Relaxed structures: R-3m NaYS2(0001) on P63/mmc MoTe2(0001)

6 cells of NaYS2(0001) on 8 of MoTe2(0001), with [1-100] along [11-20]; the film is strained by +3.4% and +3.4% in the plane and −2.6% along its normal. The learned potential PET-MAD placed the film on the substrate, for up to three pairs of terminations. DFT then relaxed up to 6 Å on each side of the interface, with the rest of the substrate held and the rest of the film rigid, and the same atoms of each slab alone.

The interface (32 Mo, 18 Na, 36 S, 64 Te and 18 Y atoms), relaxed in r2SCAN+rVV10:
168
Lattice="7.0916 0 0 0 12.2831 0 0 0 60.48" pbc="T T F"
Te 1.768 1.024 7.242
Te 5.314 1.024 7.242
Te 3.541 4.094 7.242
Te 7.087 4.094 7.242
Te 1.768 7.165 7.242
Te 5.314 7.165 7.242
Te 3.541 10.236 7.242
Te 7.087 10.236 7.242
Mo 3.539 2.048 9.031
Mo 7.085 2.048 9.031
Mo 1.766 5.119 9.031
Mo 5.312 5.119 9.031
Mo 3.539 8.19 9.031
Mo 7.085 8.19 9.031
Mo 1.766 11.26 9.031
Mo 5.312 11.26 9.031
Te 1.767 1.024 10.825
Te 5.313 1.024 10.825
Te 3.54 4.094 10.825
Te 7.086 4.094 10.825
Te 1.767 7.165 10.825
Te 5.313 7.165 10.825
Te 3.54 10.236 10.825
Te 7.086 10.236 10.825
Te 0 2.047 14.303
Te 3.546 2.047 14.303
Te 1.773 5.118 14.303
Te 5.319 5.118 14.303
Te 0 8.189 14.303
Te 3.546 8.189 14.303
Te 1.773 11.259 14.303
Te 5.319 11.259 14.303
Mo 1.773 1.024 16.098
Mo 5.319 1.024 16.098
Mo 0 4.094 16.098
Mo 3.546 4.094 16.098
Mo 1.773 7.165 16.098
Mo 5.319 7.165 16.098
Mo 0 10.236 16.098
Mo 3.546 10.236 16.098
Te 0 2.047 17.894
Te 3.546 2.047 17.894
Te 1.773 5.118 17.894
Te 5.319 5.118 17.894
Te 0 8.189 17.894
Te 3.546 8.189 17.894
Te 1.773 11.259 17.894
Te 5.319 11.259 17.894
Te 1.773 1.024 21.423
Te 5.319 1.024 21.423
Te 0 4.094 21.423
Te 3.546 4.094 21.423
Te 1.773 7.165 21.423
Te 5.319 7.165 21.423
Te 0 10.236 21.423
Te 3.546 10.236 21.423
Mo 0 2.047 23.218
Mo 3.546 2.047 23.218
Mo 1.773 5.118 23.218
Mo 5.319 5.118 23.218
Mo 0 8.189 23.218
Mo 3.546 8.189 23.218
Mo 1.773 11.259 23.218
Mo 5.319 11.259 23.218
Te 1.773 1.024 25.013
Te 5.319 1.024 25.013
Te 0 4.094 25.013
Te 3.546 4.094 25.013
Te 1.773 7.165 25.013
Te 5.319 7.165 25.013
Te 0 10.236 25.013
Te 3.546 10.236 25.013
Te 3.566 2.066 28.499
Te 7.089 2.058 28.511
Te 1.785 5.128 28.528
Te 5.323 5.13 28.503
Te 0.004 8.193 28.519
Te 3.566 8.189 28.507
Te 1.79 11.264 28.515
Te 5.326 11.271 28.49
Mo 5.312 1.014 30.305
Mo 1.798 1.057 30.285
Mo 3.579 4.098 30.311
Mo 7.074 4.111 30.302
Mo 1.793 7.194 30.305
Mo 5.321 7.155 30.316
Mo 3.588 10.229 30.298
Mo 7.076 10.253 30.294
Te 1.796 11.277 32.03
Te 0.002 2.047 32.069
Te 3.558 2.056 32.113
Te 1.78 5.122 32.071
Te 5.326 5.124 32.137
Te 0.002 8.209 32.093
Te 3.568 8.198 32.119
Te 5.326 11.267 32.123
Na 1.306 2.709 34.899
Na 1.284 6.8 34.876
Na 1.249 10.867 34.981
S 2.469 0.65 36.19
S 6.059 2.7 36.231
S 2.479 4.749 36.192
S 6.057 6.791 36.231
S 2.468 8.831 36.198
S 6.04 10.881 36.256
Y 3.712 2.699 37.635
Y 3.711 6.787 37.637
Y 3.703 10.886 37.647
Y 0.095 0.657 37.708
Y 0.1 4.745 37.7
Y 0.093 8.829 37.716
S 4.83 0.653 39.134
S 1.337 2.698 39.129
S 4.836 4.743 39.131
S 1.336 6.787 39.134
S 4.828 8.834 39.138
S 1.331 10.886 39.133
Na 2.491 0.649 40.879
Na 6.037 2.697 40.879
Na 2.491 4.744 40.879
Na 6.037 6.791 40.879
Na 2.491 8.838 40.879
Na 6.037 10.885 40.879
S 0.127 0.649 42.613
S 3.673 2.696 42.613
S 0.127 4.743 42.613
S 3.673 6.79 42.613
S 0.127 8.838 42.613
S 3.673 10.885 42.613
Y 4.857 0.649 44.073
Y 1.311 2.696 44.073
Y 4.857 4.744 44.073
Y 1.311 6.791 44.073
Y 4.857 8.838 44.073
Y 1.311 10.885 44.073
S 2.491 0.648 45.533
S 6.037 2.696 45.533
S 2.491 4.743 45.533
S 6.037 6.79 45.533
S 2.491 8.837 45.533
S 6.037 10.884 45.533
Na 0.127 0.649 47.267
Na 3.673 2.697 47.267
Na 0.127 4.744 47.267
Na 3.673 6.791 47.267
Na 0.127 8.838 47.267
Na 3.673 10.885 47.267
S 4.888 0.649 49.022
S 1.274 2.696 49.02
S 4.888 4.743 49.022
S 1.274 6.791 49.02
S 4.888 8.837 49.022
S 1.274 10.885 49.02
Y 2.519 0.647 50.422
Y 2.519 4.741 50.422
Y 2.519 8.835 50.422
Y 6.006 2.692 50.518
Y 6.006 6.786 50.518
Y 6.006 10.88 50.518
S 3.645 2.696 51.89
S 3.645 6.79 51.89
S 3.645 10.884 51.89
S 0.167 0.647 51.971
S 0.167 4.742 51.971
S 0.167 8.836 51.971
Na 1.347 2.694 53.269
Na 1.347 6.789 53.269
Na 1.347 10.883 53.269

The strained slab of R-3m NaYS2(0001) alone (18 Na, 36 S and 18 Y atoms), relaxed in r2SCAN+rVV10:
72
Lattice="7.0916 0 0 0 12.2831 0 0 0 32" pbc="T T F"
Na 1.263 2.698 6.809
Na 1.263 6.792 6.809
Na 1.263 10.886 6.809
S 2.452 0.65 8.096
S 2.452 4.745 8.097
S 2.451 8.839 8.097
S 6.06 2.698 8.178
S 6.06 6.792 8.178
S 6.06 10.886 8.178
Y 0.095 0.65 9.64
Y 3.704 2.697 9.554
Y 0.095 4.745 9.641
Y 3.704 6.792 9.554
Y 0.095 8.839 9.641
Y 3.704 10.886 9.555
S 4.819 0.651 11.051
S 1.339 2.698 11.059
S 4.819 4.745 11.051
S 1.339 6.792 11.059
S 4.819 8.839 11.051
S 1.339 10.887 11.059
Na 2.487 0.652 12.803
Na 6.033 2.699 12.803
Na 2.487 4.746 12.803
Na 6.033 6.793 12.803
Na 2.487 8.841 12.803
Na 6.033 10.888 12.803
S 0.123 0.651 14.536
S 3.669 2.699 14.536
S 0.123 4.746 14.536
S 3.669 6.793 14.536
S 0.123 8.84 14.536
S 3.669 10.887 14.536
Y 4.853 0.652 15.996
Y 1.307 2.699 15.996
Y 4.853 4.746 15.996
Y 1.307 6.793 15.996
Y 4.853 8.84 15.996
Y 1.307 10.887 15.996
S 2.487 0.651 17.456
S 6.033 2.698 17.456
S 2.487 4.745 17.456
S 6.033 6.793 17.456
S 2.487 8.84 17.456
S 6.033 10.887 17.456
Na 0.123 0.652 19.19
Na 3.669 2.699 19.19
Na 0.123 4.746 19.19
Na 3.669 6.793 19.19
Na 0.123 8.841 19.19
Na 3.669 10.888 19.19
S 4.884 0.651 20.945
S 1.27 2.699 20.943
S 4.884 4.746 20.945
S 1.27 6.793 20.943
S 4.884 8.84 20.945
S 1.27 10.888 20.943
Y 2.515 0.649 22.346
Y 2.515 4.744 22.346
Y 2.515 8.838 22.346
Y 6.002 2.694 22.442
Y 6.002 6.788 22.442
Y 6.002 10.883 22.442
S 3.641 2.698 23.814
S 3.641 6.792 23.814
S 3.641 10.887 23.814
S 0.163 0.65 23.895
S 0.163 4.744 23.895
S 0.163 8.839 23.895
Na 1.343 2.697 25.192
Na 1.343 6.791 25.192
Na 1.343 10.886 25.192
